Relaxed structures from a DFT study of these cases:
- Mo(CO)6 adsorbed on a full inhibitor layer of bis(dimethylamino)dimethylsilane (bound by SiMe2(NMe2)2 → SiC4H12N* + C2H6N*; 1.3 per nm²) on bare W(110)
- Mo(CO)6 adsorbed on a full inhibitor layer of bis(dimethylamino)dimethylsilane (bound by SiMe2(NMe2)2 → SiC4H12N* + C2H6N*; 1.3 per nm²), less one molecule per cell, on bare W(110)
- the reaction Mo(CO)6 → Mo(CO)5* + CO* at a full inhibitor layer of bis(dimethylamino)dimethylsilane (bound by SiMe2(NMe2)2 → SiC4H12N* + C2H6N*; 1.3 per nm²), less one molecule per cell, on bare W(110)
- the reaction Mo(CO)6 → Mo(CO)6* (between the inhibitors) at a full inhibitor layer of bis(dimethylamino)dimethylsilane (bound by SiMe2(NMe2)2 → SiC4H12N* + C2H6N*; 1.3 per nm²) on bare W(110)
- the reaction Mo(CO)6 → Mo(CO)5* + CO* at a full inhibitor layer of bis(dimethylamino)dimethylsilane (bound by SiMe2(NMe2)2 → SiC4H12N* + C2H6N*; 1.3 per nm²) on bare W(110)

They can include metastable forms and reference structures, such as a clean host or a free molecule. Learned potentials proposed many of the starting structures, and made any amorphous part.

A slab (C12H18MoN2O6SiW84), relaxed in r2SCAN+rVV10 with the first 42 atoms held:
124
Lattice="12.9382 0 0 -5.9863 11.47 0 0 0 27.5" pbc="T T F"
W 3.862 0.273 6
W 11.586 0.819 6
W 6.373 1.365 6
W 1.159 1.912 6
W 8.883 2.458 6
W 3.669 3.004 6
W -1.545 3.55 6
W 6.179 4.096 6
W 0.965 4.643 6
W 8.69 5.189 6
W 3.476 5.735 6
W -1.738 6.281 6
W 5.986 6.827 6
W 0.772 7.374 6
W 8.497 7.92 6
W 3.283 8.466 6
W -1.931 9.012 6
W 5.793 9.558 6
W 0.579 10.104 6
W -4.635 10.651 6
W 3.09 11.197 6
W 0 0 8.235
W 7.724 0.546 8.235
W 2.51 1.092 8.235
W 10.235 1.639 8.235
W 5.021 2.185 8.235
W -0.193 2.731 8.235
W 7.531 3.277 8.235
W 2.317 3.823 8.235
W 10.042 4.37 8.235
W 4.828 4.916 8.235
W -0.386 5.462 8.235
W 7.338 6.008 8.235
W 2.124 6.554 8.235
W -3.09 7.101 8.235
W 4.635 7.647 8.235
W -0.579 8.193 8.235
W 7.145 8.739 8.235
W 1.931 9.285 8.235
W -3.283 9.832 8.235
W 4.441 10.378 8.235
W -0.772 10.924 8.235
W 1.113 1.917 10.431
W 0.595 10.109 10.438
W 3.856 0.264 10.476
W 11.583 0.813 10.501
W 6.376 1.368 10.498
W 8.88 2.443 10.473
W 3.659 2.993 10.47
W -1.556 3.567 10.455
W 6.182 4.093 10.489
W 0.951 4.641 10.475
W 8.679 5.182 10.477
W 3.478 5.729 10.46
W -1.739 6.291 10.471
W 5.991 6.837 10.473
W 0.78 7.373 10.455
W 8.503 7.925 10.493
W 3.305 8.469 10.471
W -1.913 9.027 10.456
W 5.792 9.566 10.478
W -4.635 10.641 10.505
W 3.095 11.187 10.475
W 2.46 1.194 12.621
W 10.232 1.651 12.584
W 2.312 3.849 12.608
W 10.07 4.378 12.598
W 4.788 4.882 12.598
W -0.377 5.495 12.627
W 2.117 6.575 12.629
W -3.056 7.074 12.609
W 4.608 7.628 12.615
W -0.57 8.225 12.612
W 1.916 9.262 12.609
W -0.738 10.88 12.63
W 7.767 0.586 12.699
W 5.028 2.189 12.708
W -0.196 2.773 12.726
W 7.498 3.293 12.707
W 7.387 5.967 12.728
W 7.114 8.631 12.67
W 6.946 11.427 12.719
W -3.255 9.821 12.815
W 4.44 10.376 12.796
C 3.716 0.286 13.979
O 4.974 0.696 14.33
C 0.452 1.241 14.314
C -4.48 9.261 14.377
N 7.472 4.622 14.469
H 7.461 1.458 14.637
O -0.044 2.335 14.768
H 9.612 4.594 14.792
O 7.62 8.411 14.794
Si 2.4 10.387 14.832
H 5.357 4.608 14.857
N 4.216 10.465 15.061
Mo -4.018 11.337 15.193
C 7.686 0.612 15.349
H 10.37 1.104 15.252
C 8.656 4.665 15.344
H 4.281 8.366 15.344
C 6.32 4.607 15.391
H 5.811 9.202 15.639
C 10.702 0.191 15.759
H 11.787 0.191 15.757
H 6.722 0.408 15.816
C 4.735 9.269 15.764
H 8.704 5.607 15.904
H 6.322 3.702 16.013
H 6.342 5.489 16.041
H 8.363 1.075 16.067
H 8.638 3.827 16.051
H 2.041 8.225 16.075
H 0.624 9.274 16.105
C 2.212 1.602 16.179
C 1.712 9.258 16.179
C -2.464 10.717 16.305
O 2.356 2.599 16.724
C -5.171 10.658 16.71
H 10.348 0.209 16.798
H 4.492 9.318 16.831
O -1.538 10.438 16.919
H 1.993 9.63 17.17
O 7.235 10.252 17.643

A slab (C12H18MoN2O6SiW84), relaxed in r2SCAN+rVV10 with the first 42 atoms held:
124
Lattice="12.9382 0 0 -5.9863 11.47 0 0 0 27.5" pbc="T T F"
W 3.862 0.273 6
W 11.586 0.819 6
W 6.373 1.365 6
W 1.159 1.912 6
W 8.883 2.458 6
W 3.669 3.004 6
W -1.545 3.55 6
W 6.179 4.096 6
W 0.965 4.643 6
W 8.69 5.189 6
W 3.476 5.735 6
W -1.738 6.281 6
W 5.986 6.827 6
W 0.772 7.374 6
W 8.497 7.92 6
W 3.283 8.466 6
W -1.931 9.012 6
W 5.793 9.558 6
W 0.579 10.104 6
W -4.635 10.651 6
W 3.09 11.197 6
W 0 0 8.235
W 7.724 0.546 8.235
W 2.51 1.092 8.235
W 10.235 1.639 8.235
W 5.021 2.185 8.235
W -0.193 2.731 8.235
W 7.531 3.277 8.235
W 2.317 3.823 8.235
W 10.042 4.37 8.235
W 4.828 4.916 8.235
W -0.386 5.462 8.235
W 7.338 6.008 8.235
W 2.124 6.554 8.235
W -3.09 7.101 8.235
W 4.635 7.647 8.235
W -0.579 8.193 8.235
W 7.145 8.739 8.235
W 1.931 9.285 8.235
W -3.283 9.832 8.235
W 4.441 10.378 8.235
W -0.772 10.924 8.235
W 6.408 1.356 10.445
W 3.709 3 10.447
W 0.942 4.667 10.437
W -1.762 6.301 10.428
W 3.866 0.276 10.484
W 11.589 0.811 10.481
W 1.166 1.914 10.478
W 8.882 2.44 10.466
W -1.545 3.549 10.463
W 6.183 4.098 10.491
W 8.665 5.186 10.479
W 3.475 5.737 10.524
W 5.981 6.813 10.496
W 0.763 7.373 10.458
W 8.482 7.923 10.478
W 3.285 8.46 10.497
W -1.934 9.02 10.455
W 5.792 9.552 10.484
W 0.583 10.107 10.47
W -4.63 10.673 10.482
W 3.096 11.183 10.491
W 10.025 4.384 12.538
W 0.055 0.056 12.612
W 10.224 1.657 12.604
W 5.075 2.174 12.611
W 2.228 3.783 12.568
W -0.433 5.51 12.622
W -3.069 7.135 12.597
W -0.565 8.158 12.615
W 7.203 8.747 12.631
W -3.257 9.843 12.646
W -0.751 10.853 12.591
W 7.701 0.589 12.694
W 2.557 1.057 12.733
W -0.247 2.709 12.704
W 7.491 3.294 12.694
W 7.392 6.004 12.714
W 4.704 7.701 12.706
W 1.937 9.286 12.654
W 4.753 4.873 12.806
W 2.11 6.587 12.796
W 4.451 10.42 12.79
C 3.76 3.302 14.024
C 0.923 4.493 14.008
C 3.734 6.535 14.242
O 3.856 1.947 14.315
O -0.327 4.157 14.375
N 7.743 4.625 14.439
H 9.948 4.778 14.565
H 7.322 1.387 14.732
H 9.985 1.575 14.81
O 4.552 7.405 14.768
Si 2.596 10.474 14.862
N 4.391 10.943 15.011
H 5.731 4.486 15.104
C 9.018 4.665 15.172
Mo 2.731 4.854 15.179
H 11.675 1.123 15.252
C 7.599 0.548 15.418
C 10.622 0.868 15.39
C 6.734 4.571 15.514
H 5.069 9.064 15.733
H 6.283 10.357 15.727
H 6.649 0.182 15.811
H 9.142 3.765 15.784
H 9.065 5.55 15.819
C 5.231 10.119 15.913
H 6.785 5.478 16.126
H 8.152 1.045 16.221
H 6.897 3.7 16.164
C 1.286 5.869 16.163
H 2.829 8.359 16.171
C 2.226 3.227 16.289
H 1.19 9.015 16.26
C 2.25 9.276 16.268
H 10.353 1.046 16.44
C 3.94 5.361 16.725
O 0.399 6.36 16.7
O 1.977 2.31 16.926
H 4.994 10.35 16.958
H 2.481 9.748 17.229
O 4.551 5.684 17.641

A slab (C12H18MoN2O6SiW84), relaxed in r2SCAN+rVV10 with the first 42 atoms held:
124
Lattice="12.9382 0 0 -5.9863 11.47 0 0 0 27.5" pbc="T T F"
W 3.862 0.273 6
W 11.586 0.819 6
W 6.373 1.365 6
W 1.159 1.912 6
W 8.883 2.458 6
W 3.669 3.004 6
W -1.545 3.55 6
W 6.179 4.096 6
W 0.965 4.643 6
W 8.69 5.189 6
W 3.476 5.735 6
W -1.738 6.281 6
W 5.986 6.827 6
W 0.772 7.374 6
W 8.497 7.92 6
W 3.283 8.466 6
W -1.931 9.012 6
W 5.793 9.558 6
W 0.579 10.104 6
W -4.635 10.651 6
W 3.09 11.197 6
W 0 0 8.235
W 7.724 0.546 8.235
W 2.51 1.092 8.235
W 10.235 1.639 8.235
W 5.021 2.185 8.235
W -0.193 2.731 8.235
W 7.531 3.277 8.235
W 2.317 3.823 8.235
W 10.042 4.37 8.235
W 4.828 4.916 8.235
W -0.386 5.462 8.235
W 7.338 6.008 8.235
W 2.124 6.554 8.235
W -3.09 7.101 8.235
W 4.635 7.647 8.235
W -0.579 8.193 8.235
W 7.145 8.739 8.235
W 1.931 9.285 8.235
W -3.283 9.832 8.235
W 4.441 10.378 8.235
W -0.772 10.924 8.235
W 3.878 0.245 10.443
W 1.121 1.925 10.443
W -1.571 3.571 10.434
W 0.777 7.365 10.446
W 0.609 10.1 10.422
W 11.58 0.817 10.483
W 6.386 1.362 10.491
W 8.873 2.443 10.468
W 3.669 2.997 10.48
W 6.173 4.09 10.488
W 0.957 4.645 10.484
W 8.671 5.187 10.475
W 3.468 5.715 10.473
W -1.744 6.297 10.463
W 5.986 6.835 10.486
W 8.504 7.93 10.493
W 3.313 8.466 10.469
W -1.925 9.023 10.463
W 5.801 9.581 10.506
W -4.639 10.653 10.543
W 3.105 11.191 10.484
W 2.524 1.177 12.574
W 10.278 1.64 12.599
W -0.25 2.759 12.624
W 10.057 4.368 12.575
W 4.746 4.848 12.616
W -0.412 5.537 12.604
W 2.086 6.561 12.625
W -3.078 7.11 12.608
W 4.592 7.616 12.616
W -0.597 8.226 12.608
W 1.88 9.253 12.574
W -0.711 10.878 12.594
W 7.801 0.575 12.711
W 5.053 2.171 12.696
W 7.495 3.288 12.701
W 2.263 3.877 12.74
W 7.389 5.967 12.711
W 7.115 8.644 12.708
W 12.925 0.013 12.83
W -3.241 9.859 12.84
W 4.46 10.382 12.789
C 3.706 0.044 13.997
C 1.14 1.831 14.022
C -5.166 9.997 14.239
O 4.947 0.59 14.292
O 0.953 3.139 14.373
N 7.455 4.627 14.456
H 7.724 1.508 14.614
H 5.335 4.612 14.841
H 9.591 4.632 14.779
O 7.284 8.905 14.775
Si 2.322 10.337 14.818
H 3.796 7.975 14.988
N 4.12 10.079 15.062
Mo 1.92 0.163 15.176
C 7.857 0.647 15.335
C 8.638 4.677 15.335
C 6.301 4.605 15.374
H 5.434 8.491 15.525
H 10.755 0.559 15.573
C 4.37 8.71 15.576
H 6.897 0.595 15.852
H 8.671 5.613 15.906
H 8.631 1.025 16.005
H 6.295 3.694 15.987
H 8.633 3.831 16.032
H 6.321 5.482 16.031
H 1.536 8.269 16.039
H 5.868 10.72 16.016
C 4.82 11.012 15.96
H 0.353 9.577 16.063
C 3.164 1.382 16.214
C 1.418 9.346 16.151
C 0.565 0.958 16.461
C -3.619 10.125 16.476
H 4.03 8.619 16.614
O 3.894 2.043 16.8
H 4.393 10.978 16.971
O -0.115 1.537 17.181
O -3.398 9.262 17.194
H 1.754 9.645 17.151

A slab (C12H18MoN2O6SiW84), relaxed in r2SCAN+rVV10 with the first 42 atoms held:
124
Lattice="12.9382 0 0 -5.9863 11.47 0 0 0 27.5" pbc="T T F"
W 3.862 0.273 6
W 11.586 0.819 6
W 6.373 1.365 6
W 1.159 1.912 6
W 8.883 2.458 6
W 3.669 3.004 6
W -1.545 3.55 6
W 6.179 4.096 6
W 0.965 4.643 6
W 8.69 5.189 6
W 3.476 5.735 6
W -1.738 6.281 6
W 5.986 6.827 6
W 0.772 7.374 6
W 8.497 7.92 6
W 3.283 8.466 6
W -1.931 9.012 6
W 5.793 9.558 6
W 0.579 10.104 6
W -4.635 10.651 6
W 3.09 11.197 6
W 0 0 8.235
W 7.724 0.546 8.235
W 2.51 1.092 8.235
W 10.235 1.639 8.235
W 5.021 2.185 8.235
W -0.193 2.731 8.235
W 7.531 3.277 8.235
W 2.317 3.823 8.235
W 10.042 4.37 8.235
W 4.828 4.916 8.235
W -0.386 5.462 8.235
W 7.338 6.008 8.235
W 2.124 6.554 8.235
W -3.09 7.101 8.235
W 4.635 7.647 8.235
W -0.579 8.193 8.235
W 7.145 8.739 8.235
W 1.931 9.285 8.235
W -3.283 9.832 8.235
W 4.441 10.378 8.235
W -0.772 10.924 8.235
W 1.105 1.925 10.421
W -1.716 6.277 10.433
W 0.598 10.106 10.435
W 3.864 0.265 10.465
W 11.574 0.818 10.482
W 6.37 1.367 10.504
W 8.869 2.45 10.469
W 3.658 2.987 10.475
W -1.565 3.561 10.454
W 6.18 4.101 10.495
W 0.95 4.635 10.48
W 8.683 5.205 10.506
W 3.476 5.724 10.462
W 5.999 6.844 10.495
W 0.79 7.37 10.452
W 8.492 7.927 10.508
W 3.315 8.47 10.475
W -1.915 9.003 10.463
W 5.805 9.567 10.481
W -4.625 10.64 10.497
W 3.091 11.19 10.47
W 2.43 1.2 12.604
W 10.218 1.641 12.572
W 2.303 3.855 12.627
W 10.073 4.372 12.584
W 4.76 4.874 12.613
W -0.388 5.493 12.605
W 2.121 6.562 12.627
W 4.635 7.64 12.595
W -0.555 8.212 12.611
W 1.913 9.27 12.601
W -0.749 10.86 12.631
W 7.76 0.584 12.706
W 5.003 2.18 12.723
W -0.211 2.742 12.75
W 7.48 3.288 12.701
W -3.065 7.117 12.688
W -3.208 9.832 12.74
W 6.914 11.425 12.672
W 7.279 5.954 12.82
W 7.193 8.762 12.765
W 4.431 10.379 12.788
C 3.65 0.192 13.932
C 8.538 7.398 14.076
O 4.888 0.629 14.339
C 0.563 1.273 14.257
N 7.495 4.49 14.494
H 7.465 1.46 14.632
O 7.378 7.481 14.622
H 9.646 4.623 14.738
O 0.086 2.377 14.765
Si 2.39 10.385 14.828
H 5.407 4.379 14.944
N 4.209 10.454 15.05
Mo -4.19 11.102 14.982
H 10.333 1.091 15.249
C 7.671 0.605 15.343
C 8.708 4.537 15.322
H 4.228 8.356 15.331
C 6.376 4.434 15.457
H 5.796 9.149 15.545
C 10.7 0.184 15.742
H 11.784 0.211 15.704
C 4.728 9.245 15.728
H 6.697 0.407 15.791
C -2.943 9.71 15.764
H 8.787 3.631 15.932
H 8.712 5.416 15.977
H 8.336 1.064 16.076
H 6.451 3.539 16.088
H 6.382 5.324 16.095
H 1.988 8.217 16.059
H 0.602 9.304 16.118
C 2.529 1.02 16.206
C 1.692 9.259 16.175
O -2.203 9.008 16.295
C -5.308 10.462 16.55
H 10.376 0.189 16.791
O 2.975 1.858 16.847
H 4.545 9.299 16.807
H 2.002 9.614 17.164
O 7.166 10.115 17.545
